Relaxed structures from a DFT study of interstitial H near the interface of amorphous SiO2 on amorphous InGaZnO4 (model 2)

They can include metastable forms and reference structures, such as a clean host or a free molecule. Learned potentials proposed many of the starting structures, and made any amorphous part.

A periodic cell (Ga20HIn20O150Si35Zn20, charge -1), relaxed in HSE06:
246
Lattice="11 0 0 0 11 0 0 0 26.7144" pbc="T T T"
In 8.32 5.697 0.05
O 6.922 1.407 0.111
In 0.01 9.073 0.092
O 3.535 9.114 0.126
Zn 8.977 1.157 0.172
O 7.193 3.915 0.51
Zn 10.665 3.531 0.632
O 6.715 6.901 0.726
O 6.834 9.471 0.908
O 9.738 10.578 0.964
Zn 5.904 0.137 1.053
Ga 2.553 10.59 1.119
Zn 2.681 7.632 1.246
O 9.8 7.886 1.354
O 9.418 2.413 1.678
Zn 2.288 2.652 1.735
O 3.986 6.327 1.714
O 4.227 0.062 1.843
O 1.478 9.232 1.821
O 0.916 4.125 2.04
O 9.031 5.356 2.045
O 1.64 0.92 2.13
Zn 10.732 6.549 2.342
In 8.518 9.246 2.278
Zn 10.508 0.793 2.383
In 7.877 3.451 2.597
In 5.747 6.714 2.603
O 3.511 3.428 2.92
O 1.515 6.9 2.945
In 2.882 5.344 3.231
O 6.575 2.037 3.365
O 7.476 7.67 3.454
Ga 4.529 10.347 3.548
O 8.889 10.825 3.536
O 6.75 5.106 3.636
Ga 1.642 8.649 3.661
Ga 8.496 6.004 3.805
O 3.528 8.829 3.778
O 6.33 10.22 3.762
In 0.092 3.661 3.89
Zn 4.762 2.44 4.003
O 0.046 1.661 4.082
Zn 1.862 0.906 4.259
O 9.131 4.097 4.374
O 4.464 6.359 4.423
O 10.078 6.738 4.386
Ga 7.339 0.705 4.451
O 3.834 0.694 4.582
O 0.923 10.066 4.634
Zn 10.096 0.126 5.117
O 1.516 4.787 5.058
Zn 6.879 8.737 5.114
Ga 5.732 5.189 5.318
O 4.499 3.776 5.486
Ga 3.733 7.79 5.494
O 8.671 1.377 5.631
O 1.801 7.857 5.573
O 1.975 2.055 5.975
Ga 2.742 3.71 6.095
In 0.245 6.42 6.096
O 6.664 6.735 6.12
O 5.066 9.042 6.051
O 8.318 9.582 6.111
O 6.265 0.964 6.151
In 8.962 3.265 6.399
O 6.983 4.22 6.435
Ga 1.137 9.566 6.498
In 4.398 0.151 6.636
O 0 0.024 6.922
O 9.527 5.343 7.053
O 3.955 6.733 7.054
Zn 7.865 0.396 7.284
H 4.058 1.939 7.292
Zn 6.098 2.652 7.288
Ga 7.727 5.798 7.324
O 2.732 9.972 7.336
Ga 0.839 1.586 7.364
O 10.884 8.377 7.435
O 10.749 3.044 7.484
Zn 5.605 7.723 7.512
Ga 9.064 8.844 7.57
O 2.755 4.219 7.844
O 8.018 2.267 8.137
O 1.018 6.144 8.153
O 8.232 7.401 8.344
Ga 2.945 6.011 8.382
Zn 10.898 4.595 8.598
O 5.066 0.053 8.685
Zn 3.395 2.646 8.779
O 8.39 10.112 8.794
O 1.732 1.53 8.978
O 5.462 3.013 9.098
O 7.167 5.281 9.07
Ga 0.644 7.823 9.212
In 3.696 9.53 9.167
O 5.427 8.299 9.28
O 2.565 7.684 9.543
Ga 8.638 2.666 9.798
Ga 8.683 6.195 9.831
Ga 5.67 4.633 9.943
O 4.105 5.644 9.861
O 0.515 9.559 10.029
Zn 9.868 10.584 10.011
O 10.036 1.512 10.127
O 9.475 4.395 10.14
O 10.311 7.079 10.231
In 7.083 8.996 10.256
In 5.235 1.22 10.396
Ga 0.779 1.989 10.461
O 3.647 2.548 10.795
O 1.074 3.782 10.9
O 3.532 10.517 11.013
O 7.432 2.106 11.123
Ga 3.739 7.023 11.161
O 7.874 7.147 11.201
O 6.12 10.56 11.4
O 8.771 9.744 11.512
Ga 2.794 3.876 11.647
In 1.611 10.082 11.7
O 5.944 4.721 11.771
Zn 10.592 4.657 11.896
O 0.967 1.075 12.047
O 5.26 7.771 12.036
In 9.671 7.943 12.234
O 2.695 8.236 12.238
O 2.996 5.643 12.27
In 7.685 0.391 12.43
Zn 6.956 3.343 12.659
O 10.778 6.292 12.828
In 6.719 6.389 12.795
In 4.428 9.609 12.752
Zn 1.479 7.004 13.141
O 0.316 9.052 13.272
O 2.712 3.357 13.423
O 6.232 1.785 13.507
O 10.39 3.428 13.619
O 8.115 4.681 13.557
In 1.028 2.086 13.826
O 8.196 7.555 13.847
O 2.457 10.469 13.764
O 8.99 0.655 13.892
O 5.559 10.435 14.242
In 3.514 5.047 14.257
Si 1.159 9.827 14.447
O 5.343 6.128 14.471
Si 9.22 4.046 14.583
Si 5.644 0.948 14.77
O 0.199 0.025 15.005
O 2.204 6.458 15.062
Si 9.564 10.932 15.174
O 4.21 1.535 15.26
Si 8.198 8.066 15.375
O 9.016 9.442 15.387
O 8.363 2.976 15.455
O 4.067 8.172 15.613
O 1.673 2.435 15.691
Si 5.341 7.181 15.731
O 1.482 8.877 15.708
O 9.892 4.968 15.764
O 6.635 8.102 15.824
Si 2.552 7.724 16.02
O 6.64 1.1 16.059
Si 3.187 2.4 16.126
O 3.886 3.976 16.169
O 9.226 0.734 16.528
Si 8.023 1.805 16.502
O 8.883 7.177 16.517
O 5.126 6.199 17.003
Si 9.422 5.782 17.082
Si 4.675 4.715 17.435
O 2.554 7.482 17.605
O 3.173 1.949 17.665
O 5.939 3.848 17.847
O 8.266 5.011 17.909
O 7.988 2.373 18.016
O 10.568 6.129 18.171
O 0.768 0.784 18.406
Si 7.415 3.786 18.511
O 3.669 4.798 18.668
Si 2.038 1.766 18.784
Si 2.588 7.901 19.161
O 1.426 3.178 19.272
O 9.885 9.777 19.251
O 3.005 9.439 19.41
Si 10.879 0.045 19.555
Si 10.874 6.538 19.712
O 1.144 7.525 19.752
O 2.915 1.06 19.953
O 3.655 7.035 19.989
O 7.361 3.842 20.119
Si 3.82 5.449 20.148
O 9.96 1.134 20.344
O 9.718 7.431 20.432
O 0.159 5.149 20.514
Si 2.585 10.578 20.492
Si 9.319 8.993 20.599
O 0.989 10.485 20.605
Si 1.288 3.991 20.665
O 5.282 5.266 20.729
O 2.682 4.739 21.036
O 7.731 9.054 20.965
Si 6.509 4.452 21.356
Si 9.424 0.597 21.783
O 1.011 2.871 21.79
O 9.853 9.988 21.822
O 7.805 0.542 21.879
O 3.236 10.428 21.931
O 5.87 3.27 22.242
O 7.386 5.474 22.207
Si 7.284 10.019 22.223
O 5.696 9.889 22.314
O 10.052 1.537 22.926
Si 4.424 10.609 22.987
Si 0.47 2.287 23.186
O 4.85 1.125 23.313
O 9.64 5.02 23.391
O 8.812 7.418 23.357
Si 8.271 5.89 23.492
Si 5.288 2.642 23.592
O 7.89 9.749 23.708
O 1.38 1.238 24.028
O 3.938 3.376 24.158
O 0.476 3.513 24.214
O 0.947 6.034 24.299
O 3.921 9.93 24.345
Si 8.892 8.663 24.393
Si 10.782 4.925 24.503
O 6.434 2.802 24.732
O 3.227 7.39 24.799
O 7.532 5.627 24.869
O 10.327 9.149 24.858
Si 2.072 6.415 25.399
Si 4.017 8.695 25.372
O 5.596 8.347 25.463
Si 1.195 1.303 25.657
Si 3.449 3.547 25.69
O 8.17 8.167 25.782
O 2.786 5.001 25.892
O 10.204 4.93 26.032
O 10.769 1.858 26.165
O 2.347 2.421 26.227
O 1.544 10.854 26.266
Si 6.329 2.869 26.355
O 4.733 3.17 26.636
O 1.331 7.185 26.602
Si 6.758 8.253 26.55

A periodic cell (Ga20HIn20O150Si35Zn20, net moment 1 μB), relaxed in HSE06:
246
Lattice="11 0 0 0 11 0 0 0 26.7144" pbc="T T T"
In 8.249 5.616 -0.003
O 1.306 6.965 0.033
O 6.906 1.333 0.132
O 3.528 9.105 0.123
In 10.973 9.113 0.091
Zn 8.933 1.11 0.206
O 7.173 3.842 0.522
Zn 10.628 3.417 0.574
O 6.674 6.831 0.693
O 6.824 9.401 0.903
Zn 5.846 0.034 0.981
O 9.721 10.564 0.999
Ga 2.515 10.574 1.136
Zn 2.734 7.654 1.255
O 9.869 7.861 1.358
O 9.421 2.368 1.724
Zn 2.266 2.639 1.729
Zn 0.002 6.298 1.655
O 3.954 6.302 1.747
O 4.202 0.019 1.839
O 1.482 9.169 1.806
O 0.875 4.148 1.923
O 9.074 5.352 1.98
O 1.591 0.903 2.142
In 8.545 9.221 2.259
Zn 10.492 0.788 2.478
In 7.893 3.453 2.613
In 5.746 6.681 2.589
O 3.402 3.394 3.025
O 1.357 6.785 3.004
In 2.868 5.36 3.291
O 6.583 2.069 3.429
O 7.492 7.66 3.388
Ga 4.523 10.26 3.525
O 8.885 10.85 3.521
O 6.79 5.106 3.607
Ga 1.56 8.545 3.644
Ga 8.569 6.038 3.686
In 0.163 3.664 3.836
O 3.479 8.76 3.75
O 6.33 10.214 3.794
Zn 4.753 2.433 4.003
O 0.124 1.68 4.233
Zn 1.872 0.833 4.287
Ga 7.329 0.702 4.447
O 9.234 4.207 4.354
O 4.477 6.303 4.444
O 3.833 0.647 4.523
O 0.88 9.997 4.61
O 9.822 6.986 4.753
O 1.561 4.708 5.145
H 9.407 7.834 5.078
Zn 6.893 8.688 5.102
Zn 10.038 0.001 5.16
Ga 5.79 5.169 5.31
Ga 3.714 7.759 5.486
O 4.602 3.684 5.601
O 1.775 7.782 5.562
O 8.634 1.326 5.682
O 8.648 9.183 5.832
O 5.061 9.039 5.967
Ga 2.802 3.647 6.159
In 0.31 6.33 6.244
O 6.641 6.739 6.153
O 6.195 0.976 6.279
O 2.352 1.846 6.285
In 9.071 3.281 6.371
O 7.101 4.244 6.368
In 4.323 0.095 6.537
Ga 1.108 9.489 6.477
O 0.016 10.981 6.915
O 3.936 6.744 7.068
O 9.582 5.313 7.165
Zn 6.137 2.77 7.252
Ga 7.766 5.815 7.323
O 2.721 9.888 7.257
Zn 7.874 0.564 7.39
Ga 0.887 1.505 7.41
O 10.88 3.03 7.421
Zn 5.566 7.755 7.507
O 10.931 8.328 7.508
Ga 9.088 8.825 7.551
O 2.853 4.136 7.914
O 8.055 2.393 8.143
O 1.084 6.085 8.286
Ga 2.982 5.963 8.399
O 8.223 7.42 8.363
O 4.396 0.645 8.607
O 8.403 10.177 8.625
Zn 10.971 4.5 8.702
Zn 3.317 2.51 8.889
O 5.415 3.087 9.015
O 5.422 8.79 9.046
O 1.633 1.458 9.097
O 7.177 5.284 9.061
In 3.535 9.731 9.183
Ga 0.661 7.835 9.284
O 2.569 7.787 9.607
Ga 8.597 2.74 9.839
O 4.182 5.795 9.832
Ga 8.698 6.202 9.823
Ga 5.655 4.671 9.928
Zn 9.787 10.568 9.971
O 0.462 9.587 10.08
O 9.924 1.507 10.186
O 9.472 4.411 10.186
O 10.304 7.094 10.271
In 5.28 1.374 10.416
In 6.924 8.905 10.401
Ga 0.658 1.982 10.536
O 3.698 2.66 10.859
O 1.019 3.791 10.879
O 7.348 2.168 11.113
O 3.452 10.573 11.073
Ga 3.672 7.099 11.158
O 7.854 7.111 11.207
O 6.062 10.662 11.324
O 8.665 9.729 11.463
Ga 2.72 3.906 11.678
O 5.918 4.752 11.761
In 1.541 10.118 11.759
Zn 10.563 4.682 11.944
O 5.297 7.891 11.869
O 0.888 1.103 12.12
O 2.975 5.679 12.245
In 9.635 7.958 12.242
O 2.7 8.267 12.334
In 7.634 0.417 12.409
Zn 6.895 3.387 12.698
In 6.675 6.408 12.799
In 4.356 9.665 12.767
O 10.748 6.318 12.865
Zn 1.434 7.053 13.196
O 0.274 9.071 13.306
O 6.196 1.807 13.499
O 2.587 3.425 13.451
O 10.316 3.439 13.624
O 8.05 4.714 13.597
O 8.14 7.59 13.838
O 2.403 10.504 13.812
O 8.931 0.619 13.883
In 0.948 2.107 13.896
O 5.54 10.459 14.212
In 3.45 5.088 14.267
O 5.258 6.229 14.422
Si 1.109 9.855 14.493
Si 9.16 4.059 14.606
Si 5.599 0.971 14.76
O 0.14 0.056 15.027
O 2.159 6.498 15.084
O 4.157 1.559 15.224
Si 9.506 10.925 15.181
Si 8.15 8.071 15.38
O 9.007 9.422 15.411
O 8.307 2.974 15.459
O 4.01 8.231 15.643
O 1.633 2.457 15.738
Si 5.283 7.238 15.724
O 9.859 4.96 15.781
O 6.585 8.148 15.814
O 1.421 8.904 15.754
O 6.575 1.111 16.058
Si 3.159 2.417 16.132
Si 2.503 7.758 16.055
O 3.858 3.993 16.159
O 9.156 0.727 16.527
Si 7.963 1.804 16.507
O 8.795 7.145 16.512
O 5.084 6.218 16.966
Si 9.393 5.781 17.098
Si 4.651 4.736 17.422
O 2.517 7.478 17.629
O 3.173 1.946 17.664
O 5.929 3.882 17.812
O 7.937 2.359 18.02
O 8.275 4.994 17.956
O 10.555 6.165 18.155
O 0.755 0.771 18.403
Si 7.384 3.779 18.514
O 3.66 4.804 18.667
Si 2.027 1.755 18.776
Si 2.567 7.89 19.188
O 9.882 9.757 19.245
O 1.407 3.164 19.263
O 2.977 9.43 19.422
Si 10.861 0.037 19.552
Si 10.854 6.526 19.71
O 1.133 7.498 19.791
O 2.904 1.055 19.948
O 3.65 7.028 20
O 7.302 3.798 20.117
Si 3.792 5.439 20.156
O 9.92 1.114 20.334
O 9.696 7.412 20.431
O 0.113 5.12 20.492
Si 2.564 10.579 20.494
Si 9.303 8.974 20.587
O 0.968 10.499 20.618
Si 1.252 3.975 20.653
O 5.234 5.228 20.773
O 2.636 4.737 21.027
O 7.715 9.027 20.95
Si 6.476 4.412 21.362
Si 9.389 0.573 21.774
O 0.982 2.858 21.788
O 9.828 9.967 21.817
O 7.772 0.506 21.89
O 3.222 10.431 21.929
O 7.384 5.439 22.175
Si 7.265 9.974 22.218
O 5.868 3.224 22.265
O 5.677 9.817 22.314
O 10.02 1.514 22.917
Si 4.414 10.55 22.982
Si 0.443 2.25 23.172
O 4.88 1.046 23.349
O 9.63 4.972 23.387
O 8.816 7.369 23.351
Si 8.259 5.846 23.462
Si 5.295 2.572 23.602
O 7.872 9.695 23.705
O 1.346 1.185 24.013
O 3.931 3.283 24.168
O 0.457 3.459 24.23
O 3.874 9.847 24.318
O 0.932 5.98 24.358
Si 8.879 8.614 24.383
Si 10.761 4.871 24.505
O 6.429 2.746 24.755
O 7.49 5.571 24.823
O 3.167 7.326 24.9
O 10.313 9.108 24.859
Si 3.992 8.646 25.373
Si 2.058 6.295 25.473
O 5.571 8.302 25.453
Si 1.155 1.237 25.636
Si 3.439 3.437 25.694
O 8.157 8.104 25.773
O 2.794 4.892 25.914
O 10.17 4.881 26.037
O 10.721 1.778 26.142
O 2.319 2.329 26.228
O 1.497 10.792 26.271
Si 6.309 2.79 26.372
Si 6.741 8.192 26.532
O 4.71 3.06 26.661

A periodic cell (Ga40HIn40O300Si70Zn40, charge +1), relaxed in HSE06:
491
Lattice="11 11 0 -11 11 0 0 0 26.7144" pbc="T T T"
In -2.666 5.674 0.043
O 1.319 17.957 0.044
In 0.007 9.033 0.08
O -7.473 9.12 0.121
O 3.559 9.077 0.133
O 6.952 12.383 0.125
In -0.022 20.162 0.096
Zn -2.033 12.1 0.221
Zn 8.994 12.19 0.2
O -4.072 12.367 0.16
O -3.795 3.883 0.527
O -3.788 14.862 0.536
Zn -0.296 3.53 0.638
Zn -0.351 14.428 0.564
O -4.287 6.855 0.736
O 6.704 6.851 0.702
O -4.181 9.419 0.926
O 6.841 9.423 0.898
Zn 5.869 11.063 0.904
O -1.242 10.547 1.005
O 9.721 10.605 0.992
Zn -5.132 11.069 1.006
Ga -8.469 10.573 1.138
Ga 2.554 10.551 1.109
Zn 2.693 7.592 1.232
Zn 2.756 18.663 1.239
O -1.202 7.862 1.363
O -1.111 18.909 1.379
Zn 0.012 17.335 1.625
O -1.519 2.416 1.748
O 3.983 6.272 1.709
O -1.534 13.38 1.749
Zn 2.312 13.635 1.693
Zn 2.319 2.594 1.756
O 1.485 9.199 1.819
O -6.789 11.027 1.844
O 4.246 11.035 1.808
O 3.977 17.318 1.751
O 1.493 20.166 1.803
O 0.915 15.15 1.916
O -1.885 16.375 1.977
O 0.967 4.091 2.055
O -1.959 5.335 2.056
O 1.647 11.904 2.135
O -9.394 11.879 2.179
Zn -0.26 6.531 2.334
In -2.472 9.238 2.281
In 8.543 9.249 2.253
Zn -0.435 11.755 2.43
Zn -0.486 0.804 2.474
In -3.107 3.445 2.596
In -5.234 6.685 2.607
In 5.751 6.665 2.576
In -3.086 14.454 2.611
O 1.522 6.856 2.941
O -7.493 14.365 2.989
O 3.397 14.397 3.037
O 1.354 17.777 3.008
In 2.877 5.293 3.217
In 2.866 16.362 3.263
O 7.496 7.662 3.382
O -4.389 13.06 3.408
O 6.589 13.066 3.431
O -3.511 7.66 3.464
Ga -6.471 10.257 3.523
Ga 4.572 10.297 3.493
O -2.083 10.833 3.549
O 8.909 10.863 3.518
O -4.237 5.095 3.647
Ga 1.652 8.612 3.641
O -4.181 16.105 3.605
Ga 1.562 19.54 3.635
O -7.523 8.759 3.747
O 3.551 8.79 3.747
Ga -2.416 17.055 3.672
Ga -2.491 5.993 3.804
O -4.661 10.223 3.761
O 6.364 10.213 3.817
In 0.148 14.663 3.781
In 0.111 3.632 3.879
Zn -6.202 13.413 4.027
Zn 4.768 13.449 4.012
O 0.162 12.694 4.192
O 0.134 1.65 4.268
Zn -9.115 11.819 4.296
Zn 1.92 11.862 4.268
O -1.845 4.042 4.378
O 4.485 6.291 4.414
O -0.902 6.684 4.402
Ga -3.649 11.696 4.441
Ga 7.356 11.702 4.434
O -1.736 15.237 4.354
O 4.457 17.303 4.441
O -7.159 11.637 4.531
O 3.873 11.659 4.519
O 0.932 10.046 4.605
O 0.889 20.977 4.618
O -1.164 17.993 4.749
O 1.573 4.681 5.095
Zn -4.102 8.721 5.117
Zn 6.901 8.675 5.106
Zn -0.912 11.143 5.135
O 1.519 15.702 5.126
H -1.583 18.839 5.083
Zn 10.057 11 5.164
Ga -5.209 16.166 5.303
Ga 5.749 16.177 5.335
Ga 3.739 7.747 5.46
Ga -7.292 7.757 5.484
O 1.796 7.813 5.535
O -2.353 12.42 5.618
O -6.399 14.695 5.59
O 4.562 14.698 5.593
O 1.775 18.763 5.568
O 8.621 12.275 5.71
O 8.663 9.158 5.825
O -5.958 9.039 5.956
O 5.072 9.031 5.986
Ga 2.805 3.662 6.147
In 0.262 6.379 6.117
O -4.349 6.744 6.138
O 6.639 6.738 6.143
O -2.681 9.611 6.106
Ga 2.767 14.654 6.146
O -4.803 11.981 6.239
In 0.3 17.337 6.245
O 6.18 11.992 6.3
O -8.64 12.86 6.279
O 2.329 12.856 6.252
In -1.979 3.245 6.379
O -3.946 4.242 6.392
In -1.927 14.301 6.388
O -3.895 15.245 6.372
Ga 1.102 9.518 6.452
In -6.664 11.091 6.536
In 4.336 11.073 6.534
Ga 1.118 20.487 6.483
O -10.967 10.982 6.918
O 0.001 11.011 6.901
O 3.943 6.729 7.037
O -1.441 5.321 7.078
O -1.415 16.326 7.143
O 3.958 17.724 7.055
Ga -3.247 5.807 7.318
O -8.268 9.881 7.259
O 2.706 9.91 7.256
Zn -3.099 11.43 7.283
Zn -4.802 13.728 7.261
Zn 6.116 13.758 7.274
Ga -3.233 16.823 7.311
Ga 0.891 1.519 7.396
O -0.139 3.033 7.373
O -0.121 8.359 7.432
Zn 7.843 11.549 7.407
Ga 0.888 12.521 7.41
O -0.108 14.054 7.419
Zn 5.559 7.742 7.513
Zn -5.426 7.766 7.493
O -0.066 19.327 7.503
Ga -1.908 19.824 7.549
Ga -1.944 8.864 7.578
O 2.828 4.157 7.902
O 2.84 15.143 7.899
O -2.925 13.303 8.122
O 1.049 6.12 8.17
O 8.04 13.387 8.151
O -2.772 7.41 8.328
O 1.084 17.084 8.261
Ga 2.957 5.992 8.372
Ga 2.984 16.975 8.392
O -2.774 18.417 8.353
Zn -0.072 4.546 8.597
O 8.402 10.17 8.623
O -6.587 11.64 8.595
O 4.399 11.642 8.603
Zn 0.005 15.494 8.734
O -2.618 10.139 8.785
Zn -7.675 13.536 8.878
Zn 3.323 13.527 8.884
O -5.562 8.773 9.047
O -5.581 14.092 8.989
O 5.399 14.095 9.025
O -3.816 16.279 9.044
O -3.822 5.288 9.06
O 5.412 8.78 9.051
O -9.36 12.489 9.079
O 1.648 12.472 9.084
Ga 0.645 7.841 9.226
In -7.438 9.724 9.183
In 3.524 9.73 9.177
Ga 0.663 18.84 9.28
O 2.553 7.759 9.551
O 2.57 18.781 9.579
Ga -2.397 2.746 9.841
O 4.183 5.803 9.801
Ga -2.308 6.218 9.82
Ga -2.397 13.707 9.815
O 4.167 16.785 9.833
Ga -2.3 17.195 9.815
Ga -5.346 15.675 9.907
Ga 5.654 15.683 9.927
O 0.498 9.596 10.036
Zn -1.179 10.585 10.041
Zn 9.779 10.577 9.978
O -1.51 4.425 10.139
O 0.452 20.587 10.076
O -1.064 1.517 10.167
O -0.7 7.117 10.231
O -1.042 12.519 10.183
O -1.529 15.397 10.161
In -3.969 8.996 10.299
O -0.69 18.082 10.254
In 6.91 8.9 10.414
In -5.697 12.383 10.397
In 5.267 12.376 10.423
Ga 0.669 1.996 10.526
Ga 0.688 12.989 10.537
O -7.277 13.667 10.843
O 1.04 3.792 10.891
O 3.679 13.652 10.86
O 1.025 14.809 10.854
Ga 3.687 7.084 11.141
O -7.54 10.568 11.064
O 3.458 10.568 11.062
O -3.646 13.164 11.098
O 7.351 13.176 11.107
O -3.152 7.163 11.175
O -3.14 18.109 11.196
Ga 3.668 18.095 11.162
O -4.915 10.663 11.283
O 6.06 10.67 11.313
O 8.653 9.73 11.457
O -2.291 9.754 11.533
Ga 2.739 3.897 11.683
In -9.457 10.121 11.749
In 1.547 10.11 11.747
Ga 2.722 14.916 11.679
O -5.069 15.761 11.736
O 5.93 15.765 11.75
Zn -0.417 4.681 11.923
O -5.735 7.883 11.888
O 5.307 7.895 11.861
Zn -0.444 15.679 11.936
O 0.9 1.109 12.106
O 0.916 12.104 12.115
O 2.999 5.672 12.239
In -1.364 18.964 12.236
In -1.368 7.961 12.251
O 2.707 8.258 12.288
O 2.977 16.68 12.25
O 2.669 19.266 12.306
In -3.397 11.408 12.447
In 7.615 11.419 12.421
Zn -4.087 14.396 12.671
Zn 6.91 14.405 12.697
O -0.238 6.326 12.826
In -4.338 6.442 12.771
In -6.645 9.65 12.76
In 4.354 9.661 12.771
O -0.255 17.32 12.847
In -4.311 17.405 12.797
Zn 1.449 7.051 13.181
Zn 1.43 18.05 13.2
O 0.297 9.063 13.291
O 0.267 20.079 13.296
O 2.58 14.429 13.448
O 2.611 3.416 13.452
O -4.813 12.837 13.49
O 6.187 12.83 13.487
O -0.665 3.457 13.613
O -2.926 4.732 13.562
O -0.675 14.452 13.617
O -2.936 15.723 13.576
O -2.856 7.58 13.827
O -8.589 10.495 13.797
O 2.426 10.48 13.799
O -2.854 18.601 13.829
In 0.954 2.112 13.888
O 8.945 11.63 13.861
O -2.05 11.68 13.868
In 0.946 13.112 13.899
O -5.421 10.481 14.162
O 5.565 10.478 14.186
In 3.459 5.085 14.272
In 3.452 16.085 14.276
O -5.732 6.214 14.415
O 5.266 6.23 14.409
Si 1.123 9.85 14.483
Si 1.111 20.857 14.482
Si -1.828 4.082 14.588
Si -1.833 15.074 14.599
Si -5.394 11.986 14.75
Si 5.604 11.988 14.753
O -10.853 11.064 15.012
O 0.152 11.06 14.994
O 2.165 6.505 15.07
O 2.162 17.502 15.082
Si 9.511 10.94 15.169
Si -1.486 10.953 15.155
O -6.839 12.543 15.229
O 4.156 12.553 15.224
O -2.686 2.994 15.431
Si -2.843 8.086 15.362
O 9.004 9.44 15.4
O -2.014 9.455 15.35
Si -2.845 19.084 15.373
O -2.691 13.995 15.454
O -6.979 8.231 15.612
O 4.014 8.234 15.62
O 1.641 2.458 15.729
Si -5.709 7.231 15.71
Si 5.289 7.241 15.713
O 1.423 8.906 15.748
O 1.64 13.452 15.738
O 1.427 19.907 15.741
O -1.141 4.988 15.765
O -4.407 8.141 15.801
O 6.587 8.155 15.8
O -1.135 15.979 15.769
Si 2.51 7.763 16.049
O -4.407 12.116 16.038
O 6.585 12.138 16.044
Si 2.516 18.768 16.047
Si -7.836 13.413 16.132
Si 3.164 13.413 16.139
O 3.869 3.989 16.154
O 3.862 14.99 16.162
O -2.158 7.195 16.499
O -1.824 11.746 16.509
O 9.163 11.753 16.508
Si -3.024 12.817 16.499
Si 7.974 12.834 16.494
O -2.201 18.157 16.505
O -5.917 6.22 16.956
O 5.084 6.22 16.951
Si -1.604 5.811 17.085
Si -1.6 16.794 17.093
Si 4.66 4.738 17.419
Si 4.649 15.742 17.427
O 2.532 7.491 17.622
O 2.545 18.508 17.622
O 3.183 12.947 17.671
O -7.826 12.952 17.665
O -5.058 14.89 17.805
O 5.922 14.888 17.833
O -2.753 5.039 17.915
O -2.714 16 17.95
O -3.054 13.365 18.013
O 7.956 13.4 18.003
O -0.438 17.179 18.148
O -0.45 6.165 18.16
O 0.757 0.786 18.407
O 0.775 11.773 18.418
Si -3.608 3.814 18.509
Si -3.604 14.786 18.512
O 3.671 4.808 18.663
O 3.654 15.825 18.666
Si -8.97 12.768 18.781
Si 2.046 12.757 18.794
Si 2.576 7.898 19.185
Si 2.584 18.912 19.185
O 1.412 3.179 19.264
O -1.103 9.769 19.26
O 1.428 14.167 19.279
O -1.117 20.774 19.251
O -8.004 9.449 19.43
O 2.987 9.436 19.428
Si -0.118 11.043 19.57
Si 10.867 11.051 19.558
Si -0.143 6.535 19.713
Si -0.132 17.542 19.703
O 1.139 7.506 19.778
O 1.145 18.517 19.773
O 3.659 7.033 19.992
O -8.093 12.072 19.953
O 2.925 12.057 19.962
O 3.661 18.046 20.001
O -3.658 3.851 20.114
O -3.689 14.804 20.115
Si 3.803 5.445 20.153
Si 3.805 16.457 20.156
O -1.066 1.127 20.351
O -1.297 7.423 20.439
O -1.053 12.126 20.351
O -1.288 18.424 20.43
O 0.122 5.133 20.499
Si -8.428 10.595 20.501
Si 2.584 10.581 20.51
O 0.134 16.138 20.485
Si -1.687 8.986 20.6
O -10.023 10.505 20.616
O 0.988 10.505 20.638
Si -1.683 19.986 20.594
Si 1.262 3.987 20.656
Si 1.272 14.992 20.66
O -5.752 16.236 20.767
O 5.255 16.248 20.756
O 2.649 4.746 21.026
O -3.277 9.048 20.957
O 7.731 9.037 20.968
O 2.656 15.753 21.035
Si -4.512 15.423 21.361
Si 6.496 15.441 21.361
O 0.998 2.868 21.791
O -1.162 9.977 21.832
O 9.848 9.972 21.828
Si -1.59 11.585 21.788
Si 9.414 11.58 21.792
O 0.995 13.887 21.806
O 3.247 10.429 21.944
O -7.784 10.457 21.945
O -3.208 11.53 21.897
O 7.797 11.516 21.917
O -3.627 5.458 22.22
Si -3.73 10.003 22.217
Si 7.288 9.984 22.236
O 5.883 14.241 22.246
O -3.598 16.453 22.168
O 5.701 9.829 22.34
O -5.32 9.872 22.299
O -5.118 14.247 22.281
O -0.945 1.513 22.938
O -0.957 12.522 22.934
Si -6.583 10.587 22.986
Si 4.439 10.573 22.996
Si 0.469 2.27 23.183
Si 0.462 13.264 23.184
O 4.905 12.073 23.34
O -1.369 4.987 23.406
O -2.182 7.389 23.371
O -6.142 12.086 23.37
O -1.362 15.969 23.394
O -2.154 18.37 23.361
Si -2.734 5.865 23.498
Si -2.728 16.852 23.46
Si -5.702 13.607 23.619
Si 5.32 13.598 23.59
O -3.143 9.714 23.71
O 7.898 9.698 23.723
O -9.619 12.224 24.043
O 1.375 12.204 24.02
O 0.478 3.486 24.23
O -7.05 14.345 24.191
O 3.954 14.304 24.163
O 0.948 6.007 24.302
O -7.096 9.862 24.324
O 0.468 14.466 24.254
Si -2.125 8.644 24.39
O 3.914 9.904 24.357
O 0.94 16.991 24.36
Si -2.091 19.617 24.39
Si -0.217 4.899 24.505
Si -0.228 15.88 24.509
O 6.453 13.787 24.744
O 3.237 7.35 24.811
O -4.56 13.757 24.77
O -3.501 16.579 24.82
O -3.472 5.603 24.88
O -0.698 9.151 24.868
O 3.168 18.344 24.904
O -0.656 20.111 24.866
Si 2.073 6.382 25.4
O 5.609 8.324 25.448
Si -6.997 8.658 25.374
Si 4.024 8.66 25.366
O -5.427 8.291 25.484
Si 2.068 17.303 25.473
Si 1.189 12.239 25.642
Si 1.19 1.301 25.663
Si 3.456 3.521 25.715
Si 3.468 14.455 25.689
O -2.838 8.141 25.79
O -2.807 19.103 25.787
O 2.778 4.969 25.915
O 2.812 15.905 25.915
O -0.784 4.912 26.045
O -0.814 15.899 26.046
O -0.228 1.858 26.19
O -0.242 12.78 26.169
O 2.354 13.343 26.238
O 2.358 2.387 26.264
O -9.488 10.845 26.293
O 1.537 10.795 26.264
Si -4.674 13.822 26.385
Si 6.347 13.839 26.361
Si 6.768 8.207 26.532
O 1.331 7.159 26.603
Si -4.249 8.206 26.555
O -6.263 14.143 26.677
O 4.743 14.092 26.659
In -2.734 16.633 26.703
